Relaxed structures: amorphous B39Zn30Si26P5 oxide

A learned potential made each cell by melting and quenching, and DFT then relaxed it at 0 K.

A cell of the glass, with its volume free (B16O61P2Si10Zn12), relaxed in r2SCAN+rVV10:
101
Lattice="10.6352 0 0 0 10.6352 0 0 0 10.6352" pbc="T T T"
P 7.783 7.524 0.132
B 7.349 1.295 0.253
O 3.606 1.617 0.316
O 7.005 4.335 0.265
O 2.499 5.963 0.314
B 4.801 1.044 0.439
O 5.946 1.813 0.405
O 8.77 8.681 0.404
O 1.704 9.448 0.465
Si 8.495 3.722 0.724
O 4.967 10.341 0.806
O 9.835 0.063 0.885
O 7.343 10.492 0.878
O 8.204 2.147 1.014
O 1.055 1.555 1.322
B 8.642 9.898 1.289
O 7.776 6.687 1.409
Zn 5.68 3.538 1.5
O 3.796 3.984 1.456
Si 3.257 5.477 1.648
B 1.903 8.68 1.566
B 6.09 10.046 1.706
B 10.599 0.883 1.769
O 4.567 6.434 1.911
O 0.789 7.996 2.014
Zn 2.607 2.493 2.141
O 3.15 8.579 2.13
O 8.775 4.376 2.198
O 5.863 8.709 2.176
Si 8.508 5.889 2.645
Si 4.535 7.905 2.628
O 8.636 9.532 2.645
O 6.276 0.279 2.869
O 2.247 5.616 2.937
O 10.274 0.877 3.1
O 9.88 6.553 3.082
B 0.391 7.288 3.112
O 4.424 1.837 3.214
O 5.961 3.973 3.415
O 7.381 5.929 3.813
Si 9.315 10.409 3.808
P 5.268 0.772 3.878
O 2.469 3.464 3.871
B 6.277 5.149 3.989
B 2.215 4.786 4.088
O 4.46 7.645 4.236
O 1.013 7.432 4.324
O 4.436 10.275 4.431
Zn 4.366 3.359 4.545
O 10.146 9.357 4.714
O 2.137 9.833 4.657
O 8.268 0.533 4.754
O 5.348 5.542 4.967
O 6.09 1.421 5.065
Si 1.007 8.841 5.138
B 4.687 6.735 5.187
B 3.218 10.464 5.317
O 2.121 5.249 5.376
O 3.001 1.226 5.52
B 7.363 1.074 5.578
O 7.942 8.608 6.302
B 2.855 2.194 6.435
O 3.83 3.178 6.437
O 0.038 0.342 6.536
Zn 1.032 6.31 6.515
O 4.285 6.9 6.506
O 3.528 9.85 6.62
O 1.12 8.304 6.677
Zn 9.385 9.636 6.782
O 7.663 1.33 6.872
B 6.765 8.568 6.887
O 5.893 9.637 6.869
Zn 3.378 4.824 7.204
O 1.789 2.285 7.334
B 4.673 9.903 7.425
B 5.286 6.601 7.466
O 9.974 6.033 7.607
O 6.37 7.386 7.559
Si 0.569 1.254 7.702
Zn 2.258 9.262 8.03
O 7.83 3.618 8.147
Si 8.215 2.041 8.219
O 9.906 2.177 8.207
O 5.103 5.468 8.198
O 2.04 5.628 8.255
O 9.707 8.757 8.521
Zn 9.695 4.346 8.553
O 4.425 10.149 8.721
Si 9.847 7.173 8.763
O 1.154 0.222 8.876
Zn 6.532 4.663 9.107
O 3.078 7.894 9.243
O 7.708 1.189 9.478
Si 2.102 6.618 9.537
O 8.512 6.692 9.657
O 0.54 7.12 9.723
Zn 4.726 8.804 10.036
Zn 10.63 9.497 10.099
O 6.413 7.856 10.304
O 9.695 4.084 10.388
Zn 2.104 0.639 10.524

A cell of the glass, with its volume free (B16O63P2Si11Zn12), relaxed in r2SCAN+rVV10:
104
Lattice="11.2064 0 0 0 11.2064 0 0 0 11.2064" pbc="T T T"
O 7.599 5.448 0.11
Zn 6.106 8.508 0.218
O 10.877 5.556 0.541
O 1.728 8.506 0.469
O 1.003 10.703 0.554
Zn 6.775 3.678 0.733
B 2.405 7.345 0.709
O 8.835 2.886 0.825
B 1.965 9.793 0.939
O 5.718 1.943 1.041
O 6.085 10.246 1.119
Zn 4.543 0.251 1.313
O 5.431 7.088 1.349
O 3.072 10.118 1.654
Zn 7.186 6.224 1.921
O 3.097 7.166 1.87
O 7.811 8.768 1.907
P 10.505 5.546 2.023
B 4.404 7.024 2.237
O 9.292 6.39 2.261
Si 9.433 2.699 2.366
O 10.144 1.321 2.526
O 10.434 4.075 2.477
O 6.629 4.439 2.509
P 6.849 9.871 2.452
O 0.451 6.186 2.821
O 3.476 2.614 3.05
O 7.629 11.002 3.07
O 4.594 0.559 3.261
B 4.608 1.89 3.432
Zn 8.884 8.055 3.396
O 5.803 9.277 3.407
O 8.347 3.032 3.522
O 2.072 4.673 3.55
Zn 3.984 9.98 3.496
O 4.606 6.846 3.603
Zn 9.4 0.059 3.796
O 7.394 6.941 3.831
B 1.083 5.503 3.908
O 5.657 2.515 4.026
Si 6.79 3.67 3.985
Si 2.422 3.184 4.121
O 1.064 2.331 4.312
Si 5.994 6.643 4.463
O 9.795 9.34 4.46
O 5.991 5.043 4.802
O 2.963 9.423 5.015
O 1.201 11.056 5.067
O 0.64 5.7 5.155
O 10.072 1.205 5.284
B 1.653 9.802 5.279
Zn 9.375 2.987 5.434
Si 0.49 1.287 5.451
O 7.412 3.241 5.624
O 3.132 3.27 5.566
B 10.512 5.82 5.642
O 10.04 7.117 5.835
O 5.651 7.506 5.814
Si 10.441 8.686 5.819
O 0.872 8.779 5.75
Zn 4.485 4.529 5.894
O 9.782 4.753 5.871
Zn 3.491 7.87 5.92
O 3.447 6.11 6.542
O 0.786 1.787 6.933
B 6.84 3.154 6.863
B 5.943 8.101 7.017
O 5.728 3.839 7.217
O 9.993 9.441 7.158
Zn 2.278 2.806 7.287
O 4.834 8.85 7.46
O 7.069 7.99 7.709
O 7.444 2.354 7.796
B 2.973 5.754 7.778
O 8.647 0.301 7.904
O 3.717 1.781 8.22
O 2.978 4.448 8.19
B 8.202 1.456 8.455
Si 9.435 10.185 8.476
O 2.58 6.752 8.646
Zn 4.643 3.474 8.726
B 4.907 9.555 8.671
O 3.905 10.402 8.992
B 7.238 8.504 9.059
Si 3.364 0.694 9.33
O 8.399 9.262 9.271
O 0.554 5.869 9.384
O 5.983 9.326 9.475
O 10.657 10.562 9.48
O 1.784 0.581 9.567
B 1.798 6.341 9.706
O 8.486 1.738 9.773
O 9.202 6.335 9.774
O 10.103 3.84 9.9
O 7.121 7.418 10.082
Si 10.442 5.387 10.163
Si 0.459 0.209 10.419
O 5.351 3.331 10.434
B 7.96 6.355 10.388
Si 9.609 2.479 10.629
O 4.108 1.192 10.729
O 10.906 1.571 10.865
O 2.302 6.358 10.977
B 5.064 2.19 11.109

A cell of the glass, with its volume free (B16O61P2Si10Zn12), relaxed in r2SCAN+rVV10:
101
Lattice="10.8011 0 0 0 10.8011 0 0 0 10.8011" pbc="T T T"
O 0.15 3.133 0.024
O 3.679 6.04 0.064
O 6.552 6.198 0.206
B 6.396 9.949 0.239
Zn 3.827 0.025 0.323
B 4.193 3.13 0.269
B 2.761 5.084 0.27
O 5.197 9.337 0.403
O 0.288 9.635 0.421
B 8.274 8.606 0.727
O 1.553 5.284 0.939
Si 1.691 9.023 0.903
O 4.116 1.84 1.119
O 7.455 9.618 1.068
Si 0.543 4.041 1.257
Zn 10.625 6.898 1.252
O 4.866 3.833 1.493
Zn 5.179 5.782 1.461
O 9.967 4.826 1.722
O 8.754 7.726 1.722
O 2.642 10.115 1.69
O 1.384 7.8 1.941
B 4.857 2.572 2.038
O 1.019 3.236 2.583
B 7.878 7.086 2.642
O 7.813 3.484 2.755
O 6.619 7.472 2.831
O 4.352 6.88 2.874
Si 8.976 4.572 3.013
O 5.524 2.117 3.094
O 8.413 6.022 3.295
Zn 2.494 6.849 3.298
Zn 3.001 10.577 3.437
B 5.566 6.846 3.677
Si 6.937 2.558 3.763
O 7.706 1.142 3.92
Si 0.727 3.927 4.043
O 5.879 5.496 4.029
O 5.837 9.954 3.958
O 2.887 1.475 4.108
O 1.324 5.418 4.059
O 9.901 4.039 4.237
O 8.424 9.5 4.496
B 5.056 9.018 4.571
Si 7.198 10.582 4.607
O 3.728 9.358 4.788
O 5.444 7.749 4.936
O 1.961 7.837 5.033
O 1.196 2.901 5.222
O 6.645 3.296 5.173
O 9.654 7.412 5.157
P 2.582 2.156 5.419
Si 6.154 4.838 5.481
O 3.613 3.27 5.628
Zn 0.583 6.582 5.551
B 2.928 8.496 5.698
P 8.922 8.602 5.695
O 6.726 0.122 6.105
O 7.32 5.63 6.273
O 4.814 5.12 6.366
O 9.994 9.542 6.387
O 2.463 1.238 6.604
O 7.763 8.404 6.623
B 3.724 4.281 6.741
Zn 6.205 7.261 6.842
O 2.464 4.985 6.936
O 0.114 5.34 6.955
O 3.301 8.499 6.972
B 7.124 0.806 7.217
Zn 8.922 5.012 7.181
B 1.223 4.659 7.414
O 8.432 0.985 7.489
B 10.525 9.094 7.582
O 8.861 3.306 7.919
O 6.109 1.217 8.044
O 4.103 3.48 7.981
B 9.097 2.039 8.09
O 10.039 7.922 8.086
O 0.735 9.784 8.146
Zn 3.237 1.67 8.321
O 1.09 3.66 8.356
Zn 2.389 8.879 8.508
O 5.713 7.262 8.747
O 6.081 4.666 8.763
O 10.174 1.599 8.921
B 5.11 3.734 8.899
O 8.191 6.204 8.857
B 5.66 0.576 9.166
O 4.313 0.349 9.272
Si 0.647 2.555 9.407
Si 6.618 6.055 9.419
Si 9.379 7.23 9.399
O 1.761 1.399 9.622
Zn 0.284 10.772 9.759
O 5.09 2.937 10.015
O 6.582 0.143 10.103
O 10.473 6.478 10.237
O 8.593 8.41 10.221
Zn 4.485 7.758 10.297
O 2.637 8.679 10.363
O 2.96 3.747 10.776

A cell of the glass, with its volume free (B14O58P2Si10Zn12), relaxed in r2SCAN+rVV10:
96
Lattice="10.7146 0 0 0 10.7146 0 0 0 10.7146" pbc="T T T"
Zn 1.825 4.972 0.02
O 3.727 5.772 0.153
Zn 3.537 10.403 0.182
O 0.219 1.781 0.511
O 1.69 9.702 0.478
O 7.846 7.482 0.696
B 8.942 10.272 0.994
Zn 1.902 1.902 1.373
B 4.162 6.115 1.403
O 7.904 0.314 1.455
O 4.916 7.28 1.457
O 3.689 1.053 1.616
O 2.393 3.76 1.57
Si 0.819 9.635 1.816
O 9.964 9.959 1.844
Zn 6.687 6.967 2.021
B 3.529 4.004 2.278
B 4.625 1.727 2.352
O 0.98 8.133 2.444
O 3.952 5.324 2.493
O 1.47 0.125 2.73
O 5.814 1.163 2.741
O 4.406 3.041 2.721
Si 7.284 0.563 2.937
O 9.82 6.724 2.924
O 7.509 5.878 3.315
B 0.334 7.265 3.254
O 7.184 9.804 3.63
O 8.242 1.459 3.899
P 8.729 6.388 4.015
Si 1.391 0.184 4.357
O 0.846 6.885 4.467
O 5.806 7.868 4.594
O 10.646 0.706 4.742
O 1.807 3.397 4.712
O 8.449 7.774 4.694
Si 7.129 8.753 4.833
O 1.609 9.383 4.804
O 2.517 1.13 4.986
O 3.291 7.347 5.013
Si 9.307 1.506 5.143
O 9.286 5.455 5.06
O 5.185 5.418 5.175
Zn 0.317 4.422 5.329
Si 1.823 7.88 5.323
B 2.196 2.385 5.488
Si 4.775 6.968 5.454
O 9.629 3.007 5.59
O 5.038 3.13 5.781
B 4.586 4.411 5.871
O 6.155 1.145 6.189
O 7.157 9.399 6.293
O 8.728 0.722 6.436
B 6.067 2.495 6.401
Zn 8.483 4.184 6.605
O 3.563 4.744 6.709
Si 7.278 0.186 6.876
O 2.254 2.474 6.908
O 1.305 7.953 6.863
O 4.879 7.219 7.06
O 6.965 3.155 7.23
O 0.945 4.834 7.155
O 3.07 9.485 7.192
O 7.135 6.642 7.264
Si 2.306 4.044 7.502
B 1.761 9.114 7.48
B 5.88 6.646 7.805
O 9.017 5.46 7.958
B 8.267 6.577 8.067
O 5.159 9.993 8.055
B 3.964 9.42 8.227
O 1.068 9.826 8.386
O 7.195 0.289 8.512
Zn 1.665 1.057 8.499
O 0.108 2.1 8.728
Zn 0.021 5.554 8.792
O 8.618 7.619 8.879
O 5.633 6.116 9.035
Zn 7.263 2.305 9.09
O 2.685 4.07 9.054
B 6.06 10.262 9.148
O 5.32 2.713 9.505
Zn 4.526 4.525 9.466
O 3.591 8.849 9.464
O 3.298 1.258 9.562
B 4.635 1.535 9.682
Zn 1.408 8.378 9.815
O 6.47 8.987 9.768
O 1.034 6.607 9.968
O 5.414 0.422 10.138
O 8.787 2.566 10.125
P 10.317 2.624 10.08
Zn 4.917 7.579 10.183
Si 7.983 8.425 10.151
O 0.039 4.103 10.256
O 8.937 9.71 10.455

A cell of the glass, with its volume free (B16O63P2Si11Zn12), relaxed in r2SCAN+rVV10:
104
Lattice="10.8938 0 0 0 10.8938 0 0 0 10.8938" pbc="T T T"
Si 10.298 2.59 0.145
O 9.58 4.045 0.079
O 5.543 0.675 0.191
Si 6.249 2.136 0.653
B 1.513 6.818 0.749
O 9.802 9.525 0.744
O 0.635 5.727 0.845
O 7.191 7.048 0.793
Zn 7.934 9.051 0.818
O 3.342 9.739 0.935
Si 2.003 10.648 0.917
Si 5.54 6.947 0.958
Si 4.02 4.108 1.106
O 5.012 2.851 1.45
O 2.545 1.114 1.62
O 10.464 2.159 1.744
Zn 1.584 2.735 1.745
O 5.015 5.454 1.665
B 10.697 9.206 1.712
O 7.333 1.703 1.784
Zn 4.359 0.336 1.88
O 0.877 10.036 1.9
O 1.909 7.317 2.053
O 5.203 8.014 2.111
O 2.808 4.11 2.198
O 7.237 10.23 2.202
B 7.856 0.562 2.335
O 10.572 8.082 2.506
B 0.722 7.285 2.945
O 9.039 0.7 3.029
B 9.991 1.688 2.987
Zn 3.549 7.727 3.14
B 5.095 5.382 3.163
Zn 5.985 9.305 3.521
O 6.179 4.7 3.561
O 4.875 0.28 3.717
Zn 2.203 5.194 3.794
O 4.094 5.919 3.842
O 10.652 2.215 4.03
O 0.818 6.492 3.979
O 7.386 8.223 4.328
O 4.785 2.828 4.645
O 4.486 8.474 4.711
B 8.499 8.62 4.777
Si 4.413 1.278 4.921
Si 6.093 3.766 4.908
O 7.448 2.899 4.996
O 2.083 4 5.215
O 9.583 9.023 5.263
B 10.536 1.856 5.432
O 2.897 1.077 5.451
O 0.324 0.564 5.682
O 9.185 1.555 5.858
B 8.137 2.435 6.119
O 5.862 4.815 6.119
O 5.356 1.009 6.242
O 0.157 2.889 6.345
Si 4.653 8.141 6.267
O 2.061 9.629 6.3
Si 1.764 0.339 6.365
P 1.314 3.896 6.486
B 6.493 5.938 6.538
Zn 9.503 10.528 6.493
O 7.444 10.565 6.507
O 7.849 6.003 6.674
O 0.564 5.257 6.802
O 5.713 7.055 6.854
O 5.189 9.567 6.965
P 6.093 10.819 7.023
O 3.304 7.826 7.122
O 7.76 2.782 7.335
B 8.567 6.919 7.411
B 2.544 8.949 7.379
O 2.221 3.55 7.635
O 8.047 8.162 7.683
O 9.854 6.676 7.778
O 1.651 0.692 7.947
B 10.779 5.702 7.905
O 9.564 9.9 8.383
O 6.083 0.457 8.491
B 8.508 9.069 8.661
O 2.454 9.423 8.655
B 2.264 10.867 9.019
Zn 8.031 2.388 9.077
Zn 6.137 7.756 9.086
O 0.181 5.203 9.158
O 3.529 0.582 9.402
O 7.311 6.221 9.405
Zn 2.175 3.643 9.473
O 5.059 9.304 9.653
Si 4.994 10.885 9.678
O 7.76 9.093 9.786
Zn 10.293 10.597 10.023
O 9.49 1.526 10.142
O 6.806 2.952 10.344
Zn 3.402 8.382 10.267
O 1.37 10.811 10.278
O 3.598 4.245 10.508
B 7.915 6.538 10.525
O 4.796 6.953 10.466
O 1.823 7.381 10.514
Si 10.373 5.427 10.636
O 0.966 2.805 10.705
O 9.277 6.59 10.733

A cell of the glass, with its volume free (B16O61P2Si10Zn12), relaxed in r2SCAN+rVV10:
101
Lattice="10.8126 0 0 0 10.8126 0 0 0 10.8126" pbc="T T T"
O 5.593 5.682 0.382
O 7.881 1.458 0.61
B 6.751 6.668 0.642
O 0.051 0.905 0.686
Si 6.332 1 0.663
O 5.981 7.977 0.898
Zn 1.596 4.063 1.052
O 2.999 6.927 1.161
O 5.348 2.109 1.295
Zn 9.21 2.643 1.596
O 6.396 10.456 1.552
O 3.388 3.927 1.738
Zn 3.156 10.176 1.661
O 2.827 1.3 1.779
O 7.387 6.232 1.829
Zn 4.262 5.61 1.958
Si 3.934 2.425 2.072
O 0.102 3.65 2.161
Si 5.948 9.054 2.165
Zn 0.798 0.982 2.644
O 1.518 9.957 2.701
O 4.464 9.168 2.766
O 9.508 1.244 3.056
B 10.457 4.498 3.107
Si 6.832 6.712 3.269
O 6.934 8.365 3.279
O 9.103 4.398 3.419
O 0.218 7.771 3.443
O 5.221 6.411 3.454
O 4.318 2.555 3.642
O 0.418 5.436 3.717
Si 1.209 8.986 3.958
O 7.451 0.496 4.122
B 8.815 0.788 4.113
O 1.322 2.084 4.177
B 0.219 6.685 4.259
Zn 4.192 7.9 4.364
B 8.503 4.938 4.546
O 7.696 6.03 4.461
O 2.42 8.278 4.719
O 4.972 0.577 4.804
B 4.573 1.904 4.774
O 0.353 9.912 5.002
Si 6.437 0.181 5.366
O 9.374 0.584 5.389
B 1.174 1.883 5.4
O 0 6.834 5.602
O 8.775 4.321 5.741
B 10.228 10.415 5.816
O 4.457 2.586 5.96
O 6.497 9.518 6.02
O 6.541 3.738 6.139
B 7.856 3.627 6.48
O 4.684 7.754 6.459
O 6.731 1.184 6.605
O 1.045 1.649 6.634
B 5.457 3.099 6.725
Si 0.651 6.913 7.074
O 10.081 9.945 7.104
Si 5.925 8.522 7.17
O 1.844 5.81 7.252
B 7.834 1.425 7.372
O 8.331 2.69 7.391
Zn 3.162 7.321 7.494
O 7.174 7.582 7.634
O 1.377 8.281 7.578
Zn 2.49 1.363 7.826
O 3.968 0.317 8.05
O 5.321 3.185 8.082
O 10.225 6.565 8.084
O 8.318 0.426 8.169
O 2.922 3.231 8.22
B 9.338 10.338 8.177
O 8.269 5.28 8.37
B 9.621 5.394 8.381
O 5.446 9.142 8.644
B 4.148 3.514 8.701
O 10.368 4.264 8.7
Zn 1.592 4.515 8.698
O 5.73 5.784 8.823
Si 7.224 6.445 8.786
Zn 0.793 9.245 9.159
Si 4.705 10.525 9.294
O 1.385 0.405 9.384
O 10.271 1.989 9.373
O 9.691 9.819 9.399
O 3.275 7.047 9.519
B 9.85 3.337 9.669
O 4.262 4.25 9.87
O 5.867 0.647 9.955
B 5.21 5.215 9.961
P 0.704 1.484 10.22
O 7.55 6.889 10.296
Zn 4.591 8.103 10.431
O 1.555 2.7 10.451
O 1.529 5.507 10.477
O 1.206 8.038 10.605
O 3.86 9.902 10.567
Zn 9.053 0.244 10.657
P 2.185 6.898 10.674
O 9.26 3.705 10.759
